Relaxed surfaces of Mo2FeB2 (P4/mbm)

Miller indices refer to the conventional cell with roughly a = 5.8 Å, c = 3.2 Å. A slab's termination, or an adsorbate's site, needn't be the most stable one. Unless it was free, the lattice is the bulk crystal's, which may come from another functional.

A (201) slab (24 B, 12 Fe and 24 Mo atoms), relaxed in r2SCAN:
60
Lattice="5.7975 0 0 0 8.532 0 0 0 26.1586" pbc="T T F"
B 0.695 1.943 7.358
B 2.204 6.209 7.358
Mo 1.84 3.94 7.609
Mo 1.058 8.206 7.609
Fe 2.882 1.566 7.809
Fe 0.017 5.832 7.81
B 5.078 1.096 7.882
B 3.618 5.362 7.882
Mo 4.795 3.358 8.093
Mo 3.901 7.624 8.093
B 0.651 4.22 9.43
B 2.247 8.486 9.43
Mo 1.031 1.916 9.621
Mo 1.868 6.182 9.621
Fe 2.9 3.784 9.889
Fe 5.796 8.05 9.889
Mo 3.943 1.353 10.187
Mo 4.753 5.619 10.187
B 5.141 3.34 10.327
B 3.555 7.606 10.327
B 2.263 2.237 11.532
B 0.636 6.503 11.532
Mo 1.021 4.212 11.715
Mo 1.877 8.478 11.715
Fe 5.791 1.801 12.018
Fe 2.905 6.067 12.018
Mo 3.927 3.648 12.33
Mo 4.769 7.914 12.33
B 3.546 1.368 12.477
B 5.15 5.634 12.477
B 0.647 0.265 13.681
B 2.251 4.531 13.681
Mo 1.871 2.251 13.829
Mo 1.028 6.517 13.829
Fe 0.006 4.099 14.141
Fe 2.893 8.365 14.141
Mo 4.776 1.687 14.443
Mo 3.92 5.953 14.443
B 3.535 3.662 14.626
B 5.161 7.928 14.627
B 0.656 2.56 15.832
B 2.242 6.826 15.832
Mo 1.044 0.28 15.972
Mo 1.854 4.546 15.972
Fe 2.897 2.115 16.27
Fe 0.001 6.381 16.27
Mo 4.766 3.983 16.537
Mo 3.93 8.249 16.537
B 5.146 1.679 16.728
B 3.55 5.945 16.729
Mo 1.003 2.542 18.065
Mo 1.896 6.808 18.065
Fe 5.78 0.067 18.349
B 2.179 0.538 18.277
Fe 2.916 4.333 18.349
B 0.72 4.804 18.276
Mo 3.957 1.959 18.55
Mo 4.739 6.225 18.55
B 5.102 3.956 18.8
B 3.594 8.222 18.801

A (100) slab (16 B, 8 Fe and 16 Mo atoms), relaxed in r2SCAN with the first 16 atoms held:
40
Lattice="5.7975 0 0 0 6.2598 0 0 0 25.531" pbc="T T F"
B 5.154 1.565 10.833
B 5.154 4.695 10.833
Mo 1.029 0 11.218
Mo 1.029 3.13 11.218
Mo 3.928 0 12.059
Mo 3.928 3.13 12.059
B 2.255 1.565 12.444
B 2.255 4.695 12.444
Fe 0 1.565 13.087
Fe 0 4.695 13.087
B 3.543 1.565 13.731
B 3.543 4.695 13.731
Mo 1.87 0 14.116
Mo 1.87 3.13 14.116
Mo 4.769 0 14.957
Mo 4.769 3.13 14.957
Fe 5.772 1.565 7.353
Fe 5.772 4.695 7.353
B 3.484 1.565 8.1
B 3.484 4.695 8.1
Mo 1.886 0 8.367
Mo 1.886 3.13 8.367
Mo 4.751 0 9.117
Mo 4.751 3.13 9.117
B 0.659 1.565 9.541
B 0.659 4.695 9.541
Fe 2.891 1.565 10.224
Fe 2.891 4.695 10.224
B 0.65 1.565 15.379
B 0.65 4.695 15.379
Fe 2.91 1.565 15.921
Fe 2.91 4.695 15.921
B 5.199 1.565 16.701
B 5.199 4.695 16.701
Mo 1.077 0 17.05
Mo 1.077 3.13 17.05
Mo 3.878 0 17.684
Mo 3.878 3.13 17.684
B 2.383 1.565 18.01
B 2.383 4.695 18.01

A (211) slab (48 B, 24 Fe and 48 Mo atoms), relaxed in r2SCAN:
120
Lattice="8.532 0 0 -3.9394 12.3505 0 0 0 26.5598" pbc="T T F"
Fe 3.817 10.765 7.475
B 5.359 4.012 8.029
B -0.89 10.187 8.023
B 1.906 1.083 8.142
Mo -0.957 3.699 8.114
B 4.191 7.219 8.138
Mo 1.348 9.854 8.097
B 3.352 8.707 8.187
Fe 5.755 1.842 8.32
Fe -0.478 8.001 8.328
Mo 5.628 8.995 8.329
B 1.038 2.54 8.397
Mo 3.336 2.832 8.356
Mo 8.152 0.789 8.465
Mo 1.931 6.965 8.493
B 2.193 11.941 8.462
B -0.12 5.775 8.574
Mo 6.154 6.164 8.668
Mo -0.072 12.339 8.666
Fe -2.451 11.453 9.084
Fe 3.816 5.281 9.175
Mo 1.348 4.413 9.803
Mo 3.643 10.579 9.932
B 1.381 11.034 9.946
B -0.93 4.863 9.962
B 4.204 1.782 10.103
B -2.045 7.96 10.103
Mo -0.626 9.81 10.249
Fe -0.462 2.585 10.306
Mo 5.619 3.627 10.255
Fe 1.815 8.737 10.3
Mo 1.907 1.469 10.389
Mo 4.189 7.658 10.389
B 3.323 3.331 10.501
B -2.914 9.508 10.498
B -0.052 0.274 10.596
Mo 6.188 0.698 10.624
B 2.246 6.448 10.599
Mo -0.054 6.877 10.641
Fe 6.065 6.019 11.257
Fe -0.153 12.194 11.263
Mo 3.649 5.155 11.922
B 1.372 5.553 11.904
Mo -2.583 11.333 11.905
B 3.668 11.749 11.927
B 6.506 2.522 12.065
B 0.27 8.703 12.065
Fe 1.784 3.307 12.245
Mo -0.625 4.375 12.221
Mo 1.672 10.547 12.227
Fe 4.096 9.474 12.286
Mo 4.209 2.227 12.365
Mo -2.023 8.395 12.362
B 5.623 4.07 12.511
B -0.609 10.25 12.508
B 2.236 1.013 12.618
Mo -0.051 1.423 12.644
B 4.53 7.196 12.615
Mo 2.239 7.597 12.649
Fe 6.063 0.577 13.272
Fe -0.164 6.748 13.288
B 1.37 0.129 13.944
Mo 5.951 5.902 13.916
B 3.663 6.312 13.942
Mo -0.279 12.078 13.911
B 0.276 3.255 14.049
B 2.569 9.425 14.051
Mo 1.69 5.097 14.195
Mo 3.983 11.28 14.198
Mo 6.524 2.949 14.339
Fe 4.115 4.018 14.315
Mo 0.288 9.128 14.333
Fe -2.137 10.201 14.274
B -0.606 4.803 14.495
B 1.69 10.972 14.495
Mo 2.25 2.169 14.638
B -1.708 7.926 14.633
B 4.528 1.772 14.656
Mo 4.543 8.342 14.655
Fe -0.166 1.306 15.303
Fe 2.113 7.481 15.297
Mo 5.953 0.448 15.919
Mo -0.288 6.626 15.936
B 3.653 0.877 15.961
B 5.951 7.05 15.964
B 2.576 3.993 16.058
B 4.874 10.167 16.062
Mo 3.992 5.856 16.171
Mo -2.229 12.017 16.171
Mo 0.28 3.698 16.305
Fe 6.362 4.739 16.254
Mo 2.586 9.865 16.311
Fe 0.144 10.938 16.259
B 1.695 5.542 16.457
B 4.005 11.715 16.457
B 6.83 2.461 16.598
B 0.578 8.641 16.613
Mo -1.683 9.096 16.628
Mo 4.551 2.912 16.757
Fe 2.083 2.044 17.385
Fe 4.41 8.222 17.476
Mo -0.255 1.16 17.892
Mo 2.031 7.336 17.893
B 6.019 1.549 17.985
Mo 3.968 0.359 18.067
Mo 6.279 6.536 18.094
B -0.233 7.734 18.097
Mo 2.563 4.493 18.204
B 4.861 4.784 18.163
Fe 0.145 5.482 18.24
Mo 4.864 10.68 18.23
Fe 2.438 11.674 18.231
B 1.708 0.106 18.422
Mo 6.857 3.626 18.445
B 3.993 6.242 18.418
B -1.392 10.967 18.373
B 0.541 3.312 18.531
B 2.849 9.488 18.537
Mo 0.612 9.821 18.462
Fe -1.856 8.91 19.085

A (110) slab (24 B, 12 Fe and 24 Mo atoms), relaxed in r2SCAN with the first 20 atoms held:
60
Lattice="6.2598 0 0 0 8.1989 0 0 0 26.3339" pbc="T T F"
Mo 0 6.149 11.389
Mo 3.13 6.149 11.389
Fe 1.565 0 11.984
Fe 4.695 0 11.984
Fe 1.565 4.099 11.984
Fe 4.695 4.099 11.984
Mo 0 2.05 12.579
Mo 3.13 2.05 12.579
B 1.565 6.149 13.123
B 4.695 6.149 13.123
B 1.565 1.139 14.034
B 4.695 1.139 14.034
B 1.565 2.96 14.034
B 4.695 2.96 14.034
Mo 0 4.694 14.034
Mo 3.13 4.694 14.034
Mo 0 7.604 14.034
Mo 3.13 7.604 14.034
B 1.565 6.149 14.944
B 4.695 6.149 14.944
Mo 0 2.05 7.488
Mo 3.13 2.05 7.488
Fe 1.565 4.105 7.839
Fe 4.695 4.105 7.839
Fe 1.565 8.194 7.839
Fe 4.695 8.194 7.839
Mo 0 6.149 8.55
Mo 3.13 6.149 8.55
B 1.565 2.05 9.03
B 4.695 2.05 9.03
Mo 0 0.592 9.936
Mo 3.13 0.592 9.936
Mo 0 3.507 9.936
Mo 3.13 3.507 9.936
B 1.565 5.241 9.902
B 4.695 5.241 9.902
B 1.565 7.057 9.902
B 4.695 7.057 9.902
B 1.565 2.05 10.842
B 4.695 2.05 10.842
Mo 0 2.05 15.488
Mo 3.13 2.05 15.488
Fe 1.565 4.105 16.084
Fe 4.695 4.105 16.084
Fe 1.565 8.194 16.084
Fe 4.695 8.194 16.084
Mo 0 6.149 16.7
Mo 3.13 6.149 16.7
B 1.565 2.05 17.136
B 4.695 2.05 17.136
B 1.565 5.236 18.03
B 4.695 5.236 18.03
B 1.565 7.063 18.03
B 4.695 7.063 18.03
Mo 0 0.602 18.134
Mo 3.13 0.602 18.134
Mo 0 3.498 18.134
Mo 3.13 3.498 18.134
B 1.565 2.05 18.853
B 4.695 2.05 18.853

A (301) slab (56 B, 28 Fe and 56 Mo atoms, net moment 4.6 μB), relaxed in r2SCAN:
140
Lattice="5.7975 0 0 0 22.0705 0 0 0 26.9124" pbc="T T F"
Fe 2.93 21.891 7.384
Mo 1.088 20.058 7.538
B 2.205 18.062 7.632
B 5.193 21.42 7.943
Fe 0.027 17.787 8.146
Mo 3.903 19.596 8.126
Mo 1.834 15.887 8.313
B 3.613 17.333 8.338
B 0.672 2.831 8.447
Mo 1.845 4.756 8.402
B 0.694 13.877 8.443
B 3.445 6.188 8.807
Fe 2.834 2.5 8.914
Mo 4.798 15.413 8.899
Mo 0.981 0.622 9.016
Mo 4.784 4.408 8.953
Fe 2.883 13.587 8.956
Mo 1.06 11.699 9.128
B 5.075 13.144 9.116
B 5.066 2.17 9.232
B 2.199 9.686 9.258
B 2.261 20.701 9.257
Mo 3.953 0.167 9.685
Mo 3.899 11.223 9.721
Fe 0.034 9.381 9.781
Fe 0.02 20.339 9.803
Mo 1.916 7.471 9.856
Mo 1.871 18.462 9.869
B 0.631 5.502 10.035
B 3.624 8.995 9.972
B 0.649 16.508 10.049
B 3.552 20.002 10.31
Mo 4.759 7.009 10.441
Mo 4.751 18.025 10.528
Fe 2.903 16.165 10.578
Mo 1.036 3.242 10.683
Fe 2.885 5.126 10.653
Mo 1.032 14.285 10.668
B 2.245 1.29 10.844
B 2.246 12.325 10.86
B 5.158 4.793 11.124
B 5.145 15.817 11.098
Mo 3.935 2.808 11.329
Mo 3.944 13.846 11.328
Fe 5.792 0.956 11.395
Fe 5.795 11.986 11.394
Mo 1.87 10.095 11.491
Mo 1.879 21.163 11.472
B 0.657 8.14 11.654
B 0.635 19.166 11.672
B 3.541 0.626 11.947
B 3.558 11.637 11.912
Fe 2.91 7.792 12.183
Mo 4.762 9.652 12.152
Fe 2.901 18.834 12.235
Mo 4.765 20.714 12.187
Mo 1.017 5.938 12.291
Mo 1.023 16.951 12.287
B 2.263 3.951 12.502
B 2.264 14.972 12.478
B 5.143 7.469 12.73
B 5.15 18.496 12.765
Mo 3.939 5.506 13.001
Fe 5.793 14.64 13.041
Mo 3.926 16.512 12.998
Mo 1.872 1.745 13.108
Fe 0.003 3.618 13.05
Mo 1.88 12.758 13.103
B 0.644 10.785 13.315
B 0.648 21.843 13.34
B 3.543 3.288 13.598
B 3.546 14.301 13.573
Mo 4.779 1.315 13.809
Mo 4.771 12.328 13.805
Mo 1.04 8.568 13.912
Fe 2.902 10.456 13.862
Mo 1.028 19.632 13.915
Fe 2.894 21.504 13.872
B 2.251 17.648 14.148
B 2.244 6.604 14.183
B 5.162 10.123 14.41
B 5.163 21.172 14.435
Mo 3.915 8.135 14.621
Mo 3.922 19.193 14.626
Fe 0.011 6.281 14.73
Mo 1.866 15.43 14.725
Fe 0.002 17.31 14.677
Mo 1.863 4.422 14.761
B 0.659 2.436 15.001
B 0.643 13.448 14.966
B 3.534 16.978 15.241
B 3.555 5.934 15.258
Mo 4.769 3.978 15.421
Mo 4.777 14.981 15.44
Fe 2.897 2.088 15.518
Fe 2.894 13.118 15.517
Mo 1.045 0.228 15.585
Mo 1.036 11.266 15.584
B 2.259 9.281 15.788
B 2.246 20.327 15.815
B 5.144 1.748 16.052
B 5.144 12.784 16.068
Mo 3.935 10.831 16.229
Mo 3.931 21.859 16.245
Fe 5.784 8.947 16.26
Fe 0.004 19.979 16.335
Mo 1.853 18.119 16.384
Mo 1.861 7.065 16.471
B 0.654 16.142 16.603
B 0.725 5.078 16.94
B 3.53 8.571 16.878
B 3.548 19.636 16.864
Mo 4.77 17.682 17.043
Fe 2.933 4.692 17.132
Mo 4.815 6.602 17.057
Fe 2.919 15.805 17.109
Mo 1 2.851 17.192
Mo 1.054 13.907 17.228
B 5.098 4.387 17.654
B 2.168 11.903 17.681
B 5.159 15.443 17.655
B 2.177 0.929 17.796
Mo 3.959 2.375 17.784
Mo 3.88 13.452 17.896
Fe 5.782 0.486 17.957
Mo 1.886 9.666 17.959
Fe 5.732 11.573 17.998
Mo 1.9 20.731 18.014
B 0.546 7.886 18.105
B 3.593 0.196 18.47
Mo 4.743 9.317 18.51
B 3.571 11.243 18.465
B 0.714 18.811 18.574
Mo 4.733 20.257 18.599
Mo 1.005 16.548 18.787
Fe 2.926 18.356 18.766
B 2.294 14.724 18.969
B 5.104 18.082 19.28
Mo 3.986 16.086 19.374
Fe 0.031 14.253 19.528
